Relaxed structures from a DFT study of these cases:
- an O vacancy with added 2 H near the interface of amorphous Al2O3 on bixbyite In2O3(001)
- an O vacancy near the interface of amorphous Al2O3 on bixbyite In2O3(001)

They can include metastable forms and reference structures, such as a clean host or a free molecule. Learned potentials proposed many of the starting structures, and made any amorphous part.

A periodic cell (Al44H2In48O137, charge +2), relaxed in r2SCAN:
231
Lattice="10.1571 0 0 0 10.1571 0 0 0 26.5713" pbc="T T T"
O 6.498 4.034 0.138
O 1.979 4.522 0.299
O 3.885 9.478 0.343
In 2.683 7.785 0.955
In 7.885 2.701 1.125
In 0.091 4.964 1.1
In 7.607 7.767 1.147
In 0.219 9.848 1.071
In 2.713 2.783 1.249
In 5.294 0.58 1.25
In 5.356 5.439 1.268
O 9.317 1.253 2.107
O 1.197 6.449 2.148
O 6.31 9.106 2.141
O 4.204 4.042 2.241
O 4.006 6.801 2.338
O 1.718 9.179 2.421
O 8.737 4.146 2.494
O 6.793 6.355 2.535
O 9.072 8.674 2.474
O 3.664 1.339 2.555
O 6.503 1.752 2.633
O 1.37 3.636 2.694
In 7.821 0.133 3.327
In 2.65 5.257 3.314
In 9.966 2.687 3.69
In 0.47 7.771 3.651
In 5.505 7.775 3.668
In 4.912 2.684 3.768
In 2.648 0.166 3.996
In 7.778 5.237 4.065
O 1.329 1.71 4.848
O 6.425 3.694 4.848
O 9.091 6.828 4.82
O 3.988 8.735 4.772
O 8.725 1.281 4.887
O 3.639 4.152 4.917
O 1.714 6.363 4.893
O 6.776 9.209 4.866
O 6.299 6.453 5.249
O 1.225 9.122 5.223
O 4.078 1.351 5.291
O 9.185 4.044 5.278
In 0.129 0.506 6.227
In 2.66 2.722 6.219
In 7.754 2.708 6.233
In 5.194 4.916 6.236
In 0.134 5.604 6.221
In 2.643 7.793 6.215
In 7.732 7.795 6.207
In 5.208 9.979 6.202
O 6.309 1.375 7.199
O 1.233 4.063 7.219
O 4.07 6.452 7.208
O 9.155 9.139 7.21
O 1.684 1.309 7.6
O 6.761 4.135 7.591
O 8.696 6.376 7.579
O 6.391 8.762 7.641
O 3.615 9.224 7.56
O 9.081 1.745 7.666
O 3.988 3.677 7.688
O 1.306 6.835 7.669
In 7.723 0.183 8.403
In 2.646 5.254 8.418
In 4.834 7.808 8.728
In 0.458 2.725 8.758
In 5.536 2.715 8.767
In 9.902 7.796 8.762
In 2.65 0.2 9.097
In 7.71 5.274 9.099
O 9.062 3.68 9.906
O 6.355 6.851 9.881
O 1.272 8.806 9.87
O 6.761 1.296 9.96
O 3.982 1.766 9.962
O 1.67 4.152 9.998
O 3.599 6.385 9.968
O 8.661 9.239 9.993
O 4.07 9.169 10.329
O 1.206 1.4 10.387
O 6.303 4.084 10.358
O 9.111 6.467 10.37
In 2.624 7.84 11.227
In 5.179 0.536 11.307
In 2.63 2.731 11.333
In 7.733 2.737 11.294
In 0.069 4.894 11.285
In 5.171 5.627 11.281
In 7.649 7.817 11.298
In 0.062 10.03 11.294
O 1.204 6.428 12.23
O 4.057 4.091 12.305
O 9.14 1.399 12.429
O 6.227 9.158 12.378
O 6.386 1.789 12.631
O 1.622 9.192 12.619
O 8.705 4.175 12.736
O 6.667 6.436 12.672
O 3.913 6.918 12.689
O 8.989 8.776 12.717
O 3.582 1.374 12.84
O 1.316 3.709 12.784
In 2.663 5.334 13.391
In 7.642 0.189 13.461
In 0.326 7.682 13.646
In 4.868 2.74 13.837
In 9.966 2.784 13.898
In 5.363 7.77 13.927
In 2.523 0.108 14.192
In 7.486 5.204 14.182
H 6.155 3.928 14.309
O 8.877 6.665 14.9
O 4.263 9.296 14.916
O 0.977 1.41 15.004
O 1.774 6.609 15.081
O 7.046 8.833 15.055
O 3.437 4.526 15.169
O 8.601 0.788 15.338
O 5.986 1.469 15.261
O 0.96 9.03 15.274
O 5.784 6.182 15.355
O 8.588 3.509 15.482
H 6.63 9.329 15.792
Al 7.518 2.08 15.923
Al 10.126 0.181 16.031
Al 8.072 7.747 16.014
Al 4.773 0.407 16.066
O 3.314 1.357 16.071
O 1.041 3.764 16.097
Al 4.706 5.139 16.303
Al 2.059 5.236 16.277
Al 0.985 7.627 16.423
Al 1.814 2.156 16.605
Al 9.662 4.512 16.817
O 9.404 8.553 16.915
O 5.22 3.692 17.093
O 0.493 6.009 17.098
O 7.089 7.533 17.404
O 5.671 9.905 17.429
O 0.664 0.981 17.486
O 8.011 4.928 17.496
O 3.337 5.73 17.457
O 7.449 1.98 17.651
O 1.428 8.358 18.002
O 2.458 2.896 18.218
Al 4.267 3.158 18.431
O 9.808 3.629 18.407
Al 8.021 3.402 18.548
Al 7.64 6.272 18.504
Al 5.876 8.251 18.558
Al 6.517 0.81 18.713
Al 9.904 8.194 18.659
O 4.16 7.912 18.809
Al 0.822 0.712 19.267
O 4.982 1.711 19.314
Al 1.166 3.532 19.346
Al 3.41 6.095 19.34
Al 2.656 8.646 19.254
O 6.235 6.576 19.432
O 8.972 6.947 19.516
O 2.513 0.205 19.65
O 4.333 4.462 19.634
O 6.824 9.396 19.558
O 9.735 9.619 19.656
O 6.931 3.923 19.761
O 7.716 1.446 20.078
O 1.928 4.891 20.133
O 0.455 2.135 20.249
O 2.147 7.288 20.227
Al 5.965 5.313 20.647
Al 3.989 0.968 20.749
Al 8.193 9.877 20.727
Al 6.541 2.578 20.978
O 4.32 6.253 21.152
Al 3.749 4.155 21.386
Al 8.606 6.784 21.35
O 3.134 2.421 21.469
Al 9.342 2.261 21.611
Al 1.72 6.13 21.604
O 5.583 1.216 21.732
O 3.768 9.484 21.737
O 5.485 3.932 21.822
O 7.339 5.678 21.766
O 7.895 8.382 21.804
O 10.11 6.1 22.005
O 9.182 0.537 22.052
O 7.828 2.962 22.126
Al 4.024 7.697 22.176
O 0.202 3.397 22.518
O 2.532 4.643 22.591
Al 1.877 2.847 22.819
O 2.431 7.332 22.825
O 1.519 0.971 22.941
Al 6.993 4.227 23.135
Al 2.966 10.147 23.181
Al 0.039 0.075 23.427
Al 10.014 4.948 23.428
Al 6.954 8.3 23.372
Al 5.754 1.188 23.492
O 5.242 7.726 23.474
O 0.139 8.561 23.947
O 6.92 10.025 23.992
O 4.124 0.934 24.104
O 6.204 2.729 24.174
O 8.483 4.681 24.191
O 6.164 5.392 24.186
O 7.983 7.38 24.437
Al 1.789 7.692 24.523
O 1.697 3.172 24.599
O 0.918 5.872 24.558
O 2.533 9.339 24.633
O 9.521 1.068 24.789
Al 4.861 6.351 24.901
Al 2.364 4.886 25.205
O 4.139 4.584 25.301
Al 7.524 5.805 25.284
Al 7.949 0.371 25.387
O 3.164 6.806 25.447
Al 9.476 7.79 25.41
Al 0.499 2.272 25.579
Al 5.298 3.268 25.59
Al 3.245 0.474 25.742
O 6.047 6.742 26.297
O 0.907 8.088 26.322
O 8.632 9.162 26.312
O 4.237 2.01 26.431
O 1.615 1.176 26.521
O 6.957 1.186 26.524
O 9.614 3.236 26.568
O 8.819 6.356 26.554

A periodic cell (Al44H2In48O137, charge +2), relaxed in r2SCAN:
231
Lattice="10.1571 0 0 0 10.1571 0 0 0 26.5713" pbc="T T T"
O 6.504 4.05 0.118
O 1.976 4.519 0.295
O 3.887 9.478 0.344
In 2.685 7.783 0.951
In 7.887 2.71 1.116
In 0.093 4.972 1.093
In 7.61 7.771 1.147
In 0.22 9.844 1.066
In 5.296 0.584 1.248
In 2.716 2.787 1.247
In 5.361 5.448 1.268
O 9.325 1.259 2.094
O 1.205 6.454 2.142
O 6.318 9.115 2.137
O 4.212 4.046 2.228
O 4.014 6.809 2.34
O 1.728 9.186 2.414
O 3.676 1.35 2.55
O 8.746 4.151 2.485
O 6.801 6.36 2.53
O 9.081 8.678 2.469
O 6.514 1.761 2.625
O 1.382 3.647 2.692
In 7.836 0.145 3.318
In 2.662 5.267 3.309
In 0.49 7.785 3.646
In 9.981 2.694 3.679
In 5.519 7.785 3.665
In 4.933 2.7 3.758
In 2.667 0.178 3.988
In 7.802 5.251 4.058
O 1.355 1.727 4.837
O 6.45 3.71 4.836
O 9.115 6.84 4.809
O 4.011 8.756 4.766
O 8.748 1.293 4.875
O 3.667 4.173 4.903
O 1.74 6.383 4.886
O 6.798 9.223 4.857
O 6.328 6.472 5.24
O 1.251 9.137 5.216
O 4.105 1.369 5.279
O 9.216 4.06 5.267
In 0.161 0.526 6.217
In 2.693 2.743 6.204
In 7.788 2.727 6.222
In 5.223 4.937 6.222
In 0.165 5.62 6.212
In 2.674 7.814 6.209
In 7.762 7.814 6.196
In 5.239 10.003 6.192
O 6.345 1.399 7.182
O 1.278 4.088 7.204
O 4.109 6.482 7.197
O 9.187 9.158 7.194
O 1.729 1.326 7.585
O 6.8 4.163 7.573
O 8.735 6.402 7.564
O 6.426 8.787 7.63
O 3.651 9.251 7.554
O 9.125 1.764 7.652
O 4.029 3.705 7.67
O 1.342 6.855 7.661
In 7.761 0.203 8.386
In 2.693 5.284 8.405
In 0.522 2.742 8.738
In 5.584 2.753 8.749
In 4.869 7.848 8.724
In 9.943 7.825 8.746
In 2.704 0.237 9.093
In 7.753 5.301 9.08
O 9.131 3.719 9.848
O 6.808 1.33 9.93
O 4.034 1.816 9.941
O 6.401 6.883 9.865
O 1.319 8.835 9.855
O 1.738 4.175 9.983
O 3.638 6.438 9.953
O 8.712 9.27 9.98
O 4.115 9.219 10.339
O 1.276 1.434 10.381
O 6.368 4.116 10.355
O 9.155 6.493 10.352
In 7.84 2.739 11.223
In 0.149 4.928 11.241
In 2.659 7.882 11.225
In 5.215 0.622 11.308
In 2.705 2.768 11.348
In 5.211 5.676 11.255
In 7.703 7.839 11.277
In 0.129 10.053 11.276
O 1.242 6.468 12.219
O 4.082 4.192 12.269
O 6.301 9.239 12.309
O 9.237 1.41 12.414
O 6.528 1.82 12.599
O 8.819 4.164 12.648
O 1.671 9.244 12.625
O 6.654 6.52 12.694
O 3.922 6.968 12.703
O 9.035 8.789 12.698
O 1.379 3.739 12.781
O 3.733 1.497 12.859
In 7.731 0.212 13.433
In 2.681 5.367 13.41
In 0.344 7.694 13.648
In 5.193 2.986 13.775
In 5.368 7.971 13.791
In 10.037 2.808 13.88
In 7.467 5.011 14.025
In 2.575 0.229 14.152
H 5.29 5.666 14.614
O 8.787 6.58 14.834
O 4.283 9.389 14.868
O 0.998 1.419 15.004
O 7.035 8.81 15.017
O 1.704 6.611 15.084
O 6.014 1.525 15.25
O 3.334 4.557 15.235
O 8.611 0.736 15.338
O 0.956 9.032 15.275
O 5.401 6.261 15.381
O 8.632 3.443 15.471
H 6.622 9.307 15.758
Al 7.56 2.042 15.926
Al 10.15 0.187 16.009
Al 4.788 0.478 16.048
Al 8.054 7.691 15.96
O 0.998 3.738 16.142
O 3.295 1.345 16.158
Al 1.942 5.244 16.288
Al 0.922 7.634 16.425
Al 4.505 5.099 16.469
Al 1.802 2.151 16.645
Al 9.597 4.477 16.812
O 9.358 8.49 16.901
O 0.397 6.001 17.077
O 5.137 3.688 17.181
O 7.001 7.451 17.312
O 5.67 9.899 17.391
O 0.63 0.969 17.49
O 7.939 4.875 17.476
O 3.182 5.715 17.542
O 7.428 1.955 17.652
O 1.377 8.331 18.014
O 2.398 2.867 18.277
O 9.749 3.63 18.431
Al 4.199 3.098 18.501
Al 7.591 6.243 18.462
Al 5.837 8.227 18.512
Al 7.969 3.378 18.557
Al 6.492 0.776 18.703
Al 9.849 8.178 18.651
O 4.125 7.91 18.794
Al 2.621 8.632 19.246
Al 0.787 0.7 19.273
O 4.941 1.653 19.328
Al 1.102 3.533 19.371
Al 3.321 6.061 19.397
O 6.186 6.537 19.391
O 8.911 6.928 19.494
O 6.817 9.347 19.515
O 2.47 0.185 19.667
O 4.262 4.426 19.681
O 9.697 9.603 19.651
O 6.868 3.885 19.764
O 7.662 1.408 20.08
O 1.844 4.907 20.147
O 0.411 2.12 20.263
O 2.126 7.294 20.257
Al 5.927 5.294 20.636
Al 8.159 9.855 20.72
Al 3.957 0.935 20.767
Al 6.515 2.549 20.99
O 4.298 6.243 21.159
Al 8.565 6.768 21.335
Al 3.741 4.124 21.438
O 3.112 2.399 21.493
Al 9.324 2.244 21.634
Al 1.678 6.126 21.625
O 5.556 1.195 21.747
O 7.305 5.66 21.748
O 5.47 3.915 21.843
O 7.858 8.366 21.799
O 3.74 9.472 21.753
O 10.068 6.097 22.012
O 9.152 0.516 22.055
O 7.809 2.949 22.122
Al 3.996 7.686 22.181
O 0.179 3.386 22.535
O 2.504 4.631 22.601
Al 1.85 2.828 22.831
O 2.409 7.317 22.842
O 1.491 0.955 22.945
Al 6.969 4.218 23.131
Al 2.94 10.136 23.195
Al 0.014 0.058 23.428
Al 9.982 4.942 23.435
Al 6.931 8.287 23.378
Al 5.733 1.173 23.504
O 5.217 7.719 23.478
O 0.121 8.547 23.949
O 6.901 10.012 24.001
O 4.101 0.926 24.112
O 6.19 2.717 24.175
O 8.454 4.668 24.192
O 6.144 5.388 24.181
O 7.963 7.365 24.437
Al 1.77 7.685 24.538
O 1.693 3.153 24.606
O 0.898 5.856 24.561
O 2.513 9.333 24.648
O 9.508 1.059 24.791
Al 4.843 6.349 24.899
Al 2.35 4.872 25.198
O 4.124 4.579 25.288
Al 7.499 5.788 25.292
Al 7.936 0.365 25.388
Al 9.457 7.778 25.408
O 3.149 6.801 25.454
Al 0.49 2.26 25.582
Al 5.29 3.272 25.587
Al 3.236 0.472 25.749
O 6.031 6.744 26.292
O 0.891 8.075 26.323
O 8.62 9.156 26.309
O 4.235 2.012 26.431
O 1.608 1.17 26.526
O 6.954 1.192 26.523
O 9.611 3.24 26.56
O 8.806 6.349 26.553

A periodic cell (Al44H2In48O137, charge +2), relaxed in r2SCAN:
231
Lattice="10.1571 0 0 0 10.1571 0 0 0 26.5713" pbc="T T T"
O 6.506 4.057 0.115
O 1.969 4.524 0.285
O 3.885 9.49 0.339
In 2.688 7.788 0.947
In 7.885 2.714 1.113
In 0.088 4.98 1.08
In 7.604 7.77 1.141
In 0.22 9.847 1.061
In 5.3 0.587 1.239
In 2.715 2.792 1.239
In 5.351 5.446 1.257
O 9.322 1.255 2.094
O 1.206 6.448 2.143
O 6.312 9.111 2.138
O 4.213 4.043 2.235
O 4.01 6.804 2.338
O 1.724 9.179 2.414
O 3.674 1.344 2.548
O 8.751 4.144 2.486
O 6.798 6.35 2.529
O 9.079 8.671 2.47
O 6.515 1.755 2.624
O 1.385 3.636 2.693
In 7.831 0.132 3.313
In 2.663 5.253 3.305
In 0.484 7.769 3.641
In 9.984 2.677 3.672
In 5.523 7.766 3.66
In 4.926 2.682 3.757
In 2.672 0.157 3.982
In 7.796 5.228 4.053
O 1.353 1.701 4.839
O 6.448 3.681 4.84
O 9.116 6.81 4.807
O 4.012 8.725 4.769
O 8.749 1.266 4.875
O 3.66 4.144 4.915
O 1.736 6.353 4.889
O 6.802 9.195 4.858
O 6.322 6.441 5.245
O 1.258 9.107 5.215
O 4.106 1.337 5.284
O 9.211 4.029 5.268
In 0.16 0.491 6.208
In 2.689 2.705 6.208
In 7.785 2.691 6.217
In 5.223 4.896 6.228
In 0.167 5.582 6.208
In 2.675 7.774 6.205
In 7.764 7.777 6.192
In 5.238 9.963 6.19
O 6.346 1.353 7.187
O 1.267 4.044 7.223
O 4.1 6.428 7.21
O 9.199 9.114 7.189
O 1.726 1.278 7.591
O 6.796 4.111 7.58
O 8.739 6.357 7.562
O 6.427 8.742 7.628
O 3.655 9.195 7.557
O 9.119 1.723 7.653
O 4.021 3.653 7.687
O 1.351 6.81 7.665
In 7.77 0.151 8.376
In 2.684 5.229 8.419
In 0.508 2.688 8.745
In 4.879 7.775 8.717
In 9.954 7.774 8.744
In 5.574 2.687 8.751
In 2.694 0.161 9.089
In 7.763 5.242 9.076
O 6.411 6.815 9.847
O 6.808 1.252 9.937
O 9.125 3.657 9.881
O 1.335 8.758 9.89
O 4.035 1.724 9.96
O 1.73 4.111 10.013
O 3.641 6.347 9.985
O 8.723 9.208 9.962
O 6.359 4.036 10.345
O 9.178 6.426 10.343
O 4.119 9.12 10.326
O 1.26 1.352 10.373
In 7.811 2.678 11.241
In 5.246 0.477 11.27
In 2.669 2.668 11.336
In 0.134 4.869 11.277
In 5.226 5.585 11.251
In 2.681 7.808 11.263
In 7.735 7.781 11.261
In 0.136 9.972 11.295
O 4.126 4.031 12.313
O 1.244 6.409 12.26
O 6.313 9.124 12.348
O 9.213 1.364 12.376
O 6.478 1.738 12.608
O 6.733 6.388 12.585
O 8.766 4.107 12.687
O 3.985 6.877 12.725
O 9.093 8.74 12.679
O 1.687 9.148 12.687
O 3.617 1.274 12.82
O 1.367 3.648 12.813
In 7.755 0.125 13.441
In 2.706 5.287 13.351
In 4.942 2.596 13.745
In 0.415 7.669 13.758
In 9.988 2.696 13.916
In 5.485 7.782 13.895
In 7.675 5.245 14.069
In 2.562 0.051 14.274
H 6.092 3.877 14.5
O 8.911 6.758 14.76
O 4.346 9.275 14.929
O 7.165 8.805 15.039
O 1.05 1.377 15.057
O 3.612 4.446 15.137
O 1.791 6.383 15.125
O 8.726 0.895 15.217
O 5.998 6.146 15.207
O 6.036 1.466 15.274
O 8.588 3.58 15.425
O 1.07 8.881 15.465
Al 5.224 4.743 15.812
H 6.744 9.299 15.768
Al 7.597 2.08 15.899
Al 10.145 0.11 16.132
Al 4.823 0.402 16.086
O 3.355 1.35 16.12
Al 8.279 7.759 16.089
O 1.021 3.86 16.168
Al 2.324 5.032 16.195
Al 1.82 2.14 16.649
Al 1.411 7.384 16.655
Al 9.612 4.703 16.849
O 9.158 9.017 16.999
O 5.208 3.709 17.132
O 9.994 6.513 17.081
O 7.101 7.514 17.357
O 0.669 1.05 17.532
O 7.891 4.879 17.47
O 5.678 9.907 17.456
O 7.493 1.979 17.63
O 2.597 6.071 17.566
O 1.361 8.462 18.083
O 2.471 2.991 18.196
O 9.805 3.813 18.437
Al 4.273 3.19 18.469
Al 7.619 6.269 18.479
Al 5.864 8.246 18.545
Al 9.781 8.22 18.535
Al 8.018 3.412 18.554
Al 6.536 0.809 18.714
O 4.107 7.934 18.809
Al 0.768 0.701 19.299
O 4.984 1.75 19.327
Al 2.616 8.697 19.326
Al 1.154 3.573 19.362
Al 3.253 6.159 19.352
O 6.211 6.605 19.41
O 8.903 6.984 19.532
O 4.271 4.577 19.557
O 6.802 9.398 19.572
O 2.487 0.266 19.688
O 6.882 3.931 19.734
O 9.703 9.604 19.681
O 7.695 1.465 20.072
O 0.399 2.172 20.22
O 1.913 4.904 20.219
O 2.113 7.331 20.296
Al 5.919 5.346 20.614
Al 8.181 9.872 20.726
Al 3.956 1.011 20.759
Al 6.492 2.598 20.957
O 4.28 6.262 21.183
Al 8.563 6.806 21.334
O 3.092 2.487 21.439
Al 3.682 4.248 21.369
Al 9.301 2.286 21.605
O 5.545 1.239 21.733
Al 1.673 6.177 21.667
O 3.742 9.497 21.738
O 5.425 3.956 21.769
O 7.293 5.694 21.75
O 7.866 8.4 21.826
O 10.063 6.124 22.024
O 9.154 0.564 22.056
O 7.785 2.993 22.102
Al 4 7.714 22.19
O 0.174 3.408 22.521
O 2.505 4.681 22.653
Al 1.855 2.867 22.815
O 1.506 0.982 22.922
O 2.411 7.367 22.864
Al 6.954 4.264 23.103
Al 2.943 10.15 23.188
Al 0.022 0.091 23.417
Al 9.975 4.961 23.432
Al 6.93 8.317 23.382
Al 5.734 1.205 23.488
O 5.213 7.754 23.492
O 0.116 8.579 23.952
O 6.901 10.045 23.997
O 4.106 0.94 24.103
O 6.171 2.757 24.152
O 8.442 4.689 24.182
O 6.129 5.414 24.176
O 7.953 7.388 24.447
O 1.689 3.165 24.599
O 0.884 5.88 24.57
Al 1.764 7.719 24.552
O 2.499 9.369 24.652
O 9.515 1.075 24.792
Al 4.838 6.377 24.903
Al 2.345 4.884 25.18
O 4.124 4.608 25.32
Al 7.493 5.803 25.285
Al 7.941 0.38 25.383
Al 9.452 7.794 25.403
O 3.144 6.831 25.46
Al 0.492 2.274 25.581
Al 5.288 3.292 25.578
Al 3.239 0.492 25.743
O 6.029 6.757 26.298
O 0.886 8.091 26.327
O 8.618 9.17 26.313
O 4.238 2.025 26.426
O 1.611 1.188 26.532
O 6.953 1.204 26.516
O 9.606 3.248 26.558
O 8.803 6.358 26.552

A periodic cell (Al44H2In48O137, charge +2), relaxed in r2SCAN:
231
Lattice="10.1571 0 0 0 10.1571 0 0 0 26.5713" pbc="T T T"
O 9.614 3.236 -0.001
O 6.497 4.029 0.145
O 1.98 4.527 0.293
O 3.885 9.482 0.334
In 2.683 7.793 0.958
In 7.883 2.702 1.13
In 0.093 4.962 1.105
In 7.608 7.771 1.149
In 0.217 9.858 1.076
In 5.29 0.583 1.249
In 2.711 2.788 1.247
In 5.355 5.439 1.267
O 9.31 1.257 2.109
O 1.193 6.456 2.145
O 6.305 9.109 2.137
O 4.197 4.045 2.241
O 4.002 6.802 2.333
O 1.713 9.181 2.419
O 8.729 4.151 2.496
O 6.788 6.36 2.534
O 9.068 8.68 2.473
O 3.654 1.341 2.55
O 6.494 1.754 2.632
O 1.359 3.641 2.687
In 7.811 0.136 3.331
In 2.641 5.26 3.317
In 9.954 2.694 3.695
In 0.458 7.771 3.654
In 5.493 7.779 3.667
In 4.898 2.684 3.771
In 2.634 0.17 3.997
In 7.761 5.238 4.068
O 1.312 1.712 4.844
O 6.406 3.698 4.849
O 9.073 6.829 4.82
O 3.969 8.733 4.772
O 8.707 1.288 4.887
O 3.621 4.151 4.917
O 1.696 6.362 4.893
O 6.757 9.211 4.863
O 6.277 6.454 5.247
O 1.209 9.124 5.219
O 4.056 1.352 5.288
O 9.165 4.046 5.281
In 0.107 0.505 6.228
In 2.635 2.723 6.222
In 7.729 2.713 6.239
In 5.169 4.92 6.242
In 0.11 5.606 6.227
In 2.62 7.793 6.22
In 7.71 7.796 6.208
In 5.183 9.977 6.202
O 6.278 1.379 7.193
O 1.205 4.063 7.226
O 4.041 6.452 7.217
O 9.131 9.137 7.203
O 1.656 1.31 7.596
O 6.728 4.136 7.598
O 8.665 6.374 7.583
O 6.36 8.759 7.636
O 3.587 9.227 7.563
O 9.052 1.744 7.666
O 3.955 3.681 7.689
O 1.278 6.833 7.67
In 7.69 0.183 8.394
In 2.61 5.25 8.431
In 4.802 7.811 8.733
In 0.423 2.729 8.761
In 5.492 2.715 8.771
In 9.868 7.787 8.768
In 2.617 0.201 9.102
In 7.673 5.281 9.111
O 6.712 1.29 9.949
O 9.02 3.688 9.898
O 6.316 6.859 9.895
O 1.239 8.8 9.87
O 3.935 1.774 9.975
O 1.625 4.154 10.021
O 3.561 6.382 9.976
O 8.621 9.229 9.968
O 4.038 9.163 10.336
O 1.168 1.391 10.367
O 6.251 4.09 10.363
O 9.072 6.46 10.388
In 2.584 7.831 11.234
In 5.145 0.537 11.305
In 7.692 2.732 11.275
In 0.011 4.867 11.326
In 5.123 5.632 11.292
In 7.615 7.839 11.301
In 0.009 10.034 11.278
In 2.549 2.719 11.359
O 1.151 6.423 12.248
O 9.086 1.413 12.337
O 3.997 4.094 12.325
O 6.207 9.189 12.411
O 6.334 1.812 12.627
O 1.588 9.196 12.606
O 6.626 6.45 12.672
O 3.866 6.91 12.714
O 8.949 8.797 12.695
O 3.54 1.358 12.82
O 1.213 3.671 12.836
O 8.632 4.148 12.751
In 2.581 5.314 13.406
In 7.618 0.254 13.519
In 0.283 7.721 13.636
In 4.82 2.736 13.79
In 5.339 7.813 13.911
In 9.799 2.677 13.986
In 2.501 0.098 14.176
In 7.504 5.264 14.162
H 6.117 3.916 14.466
O 8.854 6.754 14.893
O 4.235 9.324 14.918
O 1.09 1.453 15.014
O 8.747 0.909 15.137
O 1.748 6.605 15.106
O 7.017 8.914 15.117
O 3.387 4.506 15.19
O 5.899 1.567 15.306
O 5.751 6.221 15.329
O 0.942 9.046 15.269
O 8.423 3.684 15.518
H 6.635 9.414 15.875
Al 10.127 0.252 15.985
Al 8.06 7.814 16.03
Al 4.76 0.41 16.081
Al 6.839 2.839 16.148
O 0.976 3.765 16.145
O 3.35 1.385 16.22
Al 4.659 5.203 16.241
Al 1.999 5.235 16.3
Al 0.939 7.644 16.41
Al 1.822 2.173 16.615
Al 9.606 4.505 16.875
O 9.393 8.582 16.939
O 5.357 3.724 16.984
O 0.442 6.026 17.12
O 7.095 7.486 17.417
O 5.698 9.888 17.418
O 0.661 1.006 17.488
O 3.348 5.692 17.454
O 7.39 2.058 17.621
O 7.986 4.846 17.622
O 1.439 8.353 17.988
O 2.502 2.945 18.214
Al 4.31 3.171 18.383
O 9.854 3.637 18.481
Al 7.655 6.246 18.544
Al 5.915 8.261 18.571
Al 6.542 0.834 18.655
Al 8.111 3.269 18.724
Al 9.918 8.191 18.657
O 4.191 7.9 18.797
Al 2.676 8.637 19.225
Al 0.849 0.707 19.253
O 5.009 1.73 19.27
Al 3.456 6.105 19.34
Al 1.226 3.524 19.38
O 6.281 6.627 19.5
O 8.995 6.95 19.53
O 6.865 9.455 19.548
O 2.547 0.2 19.624
O 4.402 4.479 19.578
O 9.768 9.617 19.664
O 6.951 3.95 19.805
O 7.802 1.549 20.003
O 2.019 4.867 20.178
O 2.171 7.277 20.207
O 0.509 2.117 20.269
Al 4.01 0.977 20.719
Al 5.995 5.328 20.676
Al 8.235 9.888 20.713
Al 6.555 2.61 20.99
O 4.327 6.245 21.148
O 3.156 2.429 21.444
Al 3.748 4.176 21.352
Al 8.628 6.793 21.357
Al 9.377 2.272 21.623
Al 1.752 6.138 21.614
O 5.624 1.218 21.696
O 3.794 9.494 21.723
O 5.485 3.943 21.825
O 7.367 5.685 21.8
O 7.915 8.395 21.793
O 9.186 0.55 22.047
O 10.138 6.105 21.999
O 7.85 2.959 22.139
Al 4.044 7.705 22.17
O 0.231 3.416 22.509
O 2.569 4.646 22.615
Al 1.906 2.858 22.822
O 2.45 7.349 22.816
O 1.529 0.981 22.927
Al 2.978 -0.001 23.163
Al 7.015 4.229 23.151
Al 0.051 0.083 23.424
Al 10.032 4.961 23.429
Al 6.973 8.308 23.363
Al 5.769 1.194 23.472
O 5.264 7.726 23.461
O 0.151 8.57 23.939
O 6.931 10.033 23.98
O 4.136 0.949 24.079
O 6.215 2.732 24.169
O 8.505 4.687 24.199
O 6.181 5.393 24.195
O 7.998 7.388 24.43
Al 1.803 7.702 24.522
O 1.704 3.175 24.6
O 0.936 5.885 24.552
O 2.547 9.351 24.617
O 9.526 1.079 24.778
Al 4.874 6.351 24.904
Al 2.378 4.892 25.2
O 4.153 4.588 25.31
Al 7.541 5.819 25.285
Al 7.954 0.38 25.382
O 3.179 6.813 25.436
Al 9.489 7.803 25.409
Al 0.502 2.279 25.579
Al 5.306 3.265 25.59
Al 3.25 0.482 25.733
O 6.06 6.747 26.297
O 0.921 8.098 26.311
O 8.641 9.173 26.308
O 4.237 2.01 26.421
O 1.615 1.178 26.516
O 6.956 1.19 26.518
O 8.83 6.368 26.553
